Relaxed structures from a DFT study of atomic F adsorbed on aminated monoclinic HfO2(001), with 3.8 bridging NH2 and 3.8 bridging OH per nm²

They can include metastable forms and reference structures, such as a clean host or a free molecule. Learned potentials proposed many of the starting structures, and made any amorphous part.

A slab (FH24Hf32N8O64, net moment 1 μB), relaxed in r2SCAN+rVV10 with the first 40 atoms held:
129
Lattice="10.179 0 0 0 10.3684 0 0 0 29" pbc="T T F"
H 4.284 1.05 5.001
H 9.373 1.047 5
H 4.287 6.232 5
H 9.374 6.232 5.001
H 3.098 2.048 5.49
H 8.188 2.046 5.488
H 3.101 7.231 5.486
H 8.187 7.23 5.488
N 3.767 1.36 5.815
N 8.857 1.359 5.814
N 3.769 6.543 5.813
N 8.856 6.543 5.814
O 4.429 3.962 6.258
O 9.518 3.962 6.258
O 4.428 9.146 6.258
O 9.518 9.146 6.258
H 0.518 0.019 6.366
H 5.608 0.019 6.365
H 0.519 5.203 6.365
H 5.607 5.203 6.369
O 1.145 0.739 6.639
O 6.234 0.739 6.64
O 1.146 5.925 6.638
O 6.234 5.923 6.642
Hf 2.993 4.974 7.156
Hf 8.082 4.974 7.157
Hf 2.992 10.159 7.157
Hf 8.082 10.158 7.157
Hf 5.071 2.413 7.383
Hf 10.161 2.412 7.382
Hf 5.071 7.597 7.383
Hf 10.16 7.596 7.383
O 1.775 3.385 7.637
O 6.864 3.384 7.637
O 1.775 8.568 7.637
O 6.864 8.569 7.637
O 3.574 1.24 8.471
O 8.664 1.239 8.471
O 3.574 6.424 8.47
O 8.663 6.423 8.471
O 4.039 3.896 8.773
O 9.126 3.896 8.774
O 4.041 9.082 8.774
O 9.127 9.082 8.775
O 0.781 1.692 9.328
O 5.874 1.688 9.328
O 0.782 6.875 9.327
O 5.872 6.873 9.326
Hf 2.465 2.773 9.655
Hf 7.553 2.775 9.658
Hf 2.463 7.962 9.654
Hf 7.551 7.963 9.659
Hf 4.704 0.22 10.114
Hf 9.787 0.223 10.111
Hf 4.697 5.407 10.107
Hf 9.786 5.408 10.108
O 1.318 4.297 10.364
O 6.407 4.295 10.37
O 1.324 9.493 10.358
O 6.412 9.483 10.379
O 3.131 1.332 11.049
O 3.128 6.517 11.042
O 8.214 6.519 11.048
O 8.214 1.334 11.058
O 3.622 3.837 11.33
O 8.711 3.838 11.332
O 3.626 9.025 11.326
O 8.717 9.028 11.331
O 0.338 0.869 12.017
O 5.435 0.87 12.023
O 0.335 6.047 12.005
O 5.432 6.055 12.004
Hf 2.049 4.945 12.262
Hf 7.147 4.951 12.267
Hf 2.054 10.129 12.266
Hf 7.162 10.139 12.286
Hf 4.278 2.394 12.718
Hf 9.37 2.401 12.727
Hf 4.289 7.584 12.708
Hf 9.376 7.59 12.72
O 0.885 3.467 13.038
O 5.968 3.475 13.041
O 0.914 8.62 12.994
O 5.988 8.65 13.031
O 2.7 1.272 13.614
O 7.798 1.288 13.646
O 2.719 6.452 13.599
O 7.788 6.467 13.612
O 3.18 3.931 13.9
O 8.27 3.952 13.905
O 3.195 9.119 13.897
O 8.289 9.138 13.909
O 10.041 1.818 14.747
O 4.974 6.988 14.726
O 10.072 6.966 14.713
O 4.945 1.817 14.755
Hf 1.677 2.755 14.985
Hf 6.743 2.773 14.977
Hf 1.688 7.914 14.959
Hf 6.762 7.951 14.965
Hf 3.739 0.204 15.233
Hf 3.756 5.39 15.215
Hf 8.827 5.419 15.233
Hf 8.855 0.247 15.297
O 0.535 9.59 15.589
O 0.505 4.433 15.714
O 5.616 4.466 15.705
O 5.595 9.603 15.709
H 1.133 5.149 15.997
H 6.234 5.189 15.995
H 1.12 10.289 15.971
O 2.301 1.22 16.143
O 2.326 6.391 16.131
O 7.399 6.446 16.141
H 6.215 10.298 16.058
O 7.306 1.216 16.153
F 8.012 8.989 16.383
N 8.053 3.822 16.548
N 2.986 3.814 16.552
N 2.963 8.994 16.555
H 8.738 3.135 16.836
H 3.646 3.117 16.874
H 3.63 8.308 16.888
H 2.479 4.136 17.367
H 7.538 4.095 17.377
H 2.425 9.287 17.362
N 9.348 0.757 17.47
H 9.822 1.551 17.896
H 8.77 0.3 18.172

A slab (FH24Hf32N8O64, net moment 1 μB), relaxed in r2SCAN+rVV10 with the first 40 atoms held:
129
Lattice="10.179 0 0 0 10.3684 0 0 0 29" pbc="T T F"
H 4.284 1.05 5.001
H 9.373 1.047 5
H 4.287 6.232 5
H 9.374 6.232 5.001
H 3.098 2.048 5.49
H 8.188 2.046 5.488
H 3.101 7.231 5.486
H 8.187 7.23 5.488
N 3.767 1.36 5.815
N 8.857 1.359 5.814
N 3.769 6.543 5.813
N 8.856 6.543 5.814
O 4.429 3.962 6.258
O 9.518 3.962 6.258
O 4.428 9.146 6.258
O 9.518 9.146 6.258
H 0.518 0.019 6.366
H 5.608 0.019 6.365
H 0.519 5.203 6.365
H 5.607 5.203 6.369
O 1.145 0.739 6.639
O 6.234 0.739 6.64
O 1.146 5.925 6.638
O 6.234 5.923 6.642
Hf 2.993 4.974 7.156
Hf 8.082 4.974 7.157
Hf 2.992 10.159 7.157
Hf 8.082 10.158 7.157
Hf 5.071 2.413 7.383
Hf 10.161 2.412 7.382
Hf 5.071 7.597 7.383
Hf 10.16 7.596 7.383
O 1.775 3.385 7.637
O 6.864 3.384 7.637
O 1.775 8.568 7.637
O 6.864 8.569 7.637
O 3.574 1.24 8.471
O 8.664 1.239 8.471
O 3.574 6.424 8.47
O 8.663 6.423 8.471
O 4.034 3.897 8.781
O 9.132 3.895 8.775
O 4.038 9.08 8.774
O 9.128 9.081 8.771
O 0.781 1.693 9.322
O 5.875 1.687 9.32
O 0.787 6.87 9.331
O 5.871 6.872 9.322
Hf 7.55 7.96 9.648
Hf 2.457 2.781 9.661
Hf 7.555 2.774 9.654
Hf 2.468 7.961 9.662
Hf 4.697 0.228 10.11
Hf 9.784 0.226 10.103
Hf 4.693 5.411 10.11
Hf 9.806 5.397 10.117
O 1.326 4.289 10.401
O 6.406 4.296 10.363
O 1.325 9.495 10.35
O 6.4 9.48 10.366
O 8.222 1.337 11.043
O 8.224 6.514 11.04
O 3.121 1.344 11.052
O 3.123 6.517 11.069
O 8.721 3.836 11.333
O 3.623 9.028 11.333
O 8.697 9.029 11.317
O 3.628 3.856 11.356
O 0.351 0.879 12.001
O 5.429 0.887 11.999
O 0.344 6.041 12.024
O 5.446 6.066 11.989
Hf 2.063 10.143 12.247
Hf 7.136 4.928 12.262
Hf 2.08 4.952 12.329
Hf 7.136 10.14 12.263
Hf 4.278 2.423 12.731
Hf 9.398 2.403 12.723
Hf 4.297 7.564 12.734
Hf 9.332 7.562 12.677
O 5.997 3.439 13.02
O 0.855 8.657 12.968
O 0.916 3.462 13.071
O 5.956 8.7 13.056
O 2.717 1.275 13.623
O 7.837 1.26 13.604
O 7.767 6.443 13.597
O 2.7 6.468 13.674
O 8.281 3.912 13.892
O 3.148 9.128 13.898
O 8.275 9.101 13.905
O 3.226 3.948 13.984
O 4.995 1.733 14.713
O 4.988 6.994 14.664
O 10.018 6.982 14.673
O 10.09 1.792 14.772
Hf 1.583 7.947 14.864
Hf 6.791 2.717 14.965
Hf 1.721 2.751 15.007
Hf 6.775 7.921 15.004
Hf 3.79 0.191 15.191
Hf 8.866 0.191 15.226
Hf 8.818 5.377 15.21
Hf 3.783 5.499 15.46
O 5.606 4.342 15.627
O 0.512 4.45 15.677
O 0.581 9.618 15.713
O 5.577 9.588 15.795
H 1.209 10.341 16.002
O 7.413 1.179 16.123
H 1.077 5.147 16.078
O 7.463 6.426 16.14
H 6.219 10.3 16.062
O 2.393 1.137 16.165
H 6.122 4.987 16.15
O 2.141 6.565 16.198
N 8.066 3.789 16.543
N 2.875 3.802 16.617
N 3.062 8.727 16.632
N 8.105 9.006 16.569
H 8.746 3.107 16.86
H 3.812 8.093 16.922
H 8.738 8.282 16.887
H 3.609 3.185 16.951
F 4.562 6.182 17.156
H 2.371 4.094 17.448
H 7.56 4.09 17.369
H 7.595 9.316 17.388
H 2.491 8.895 17.458
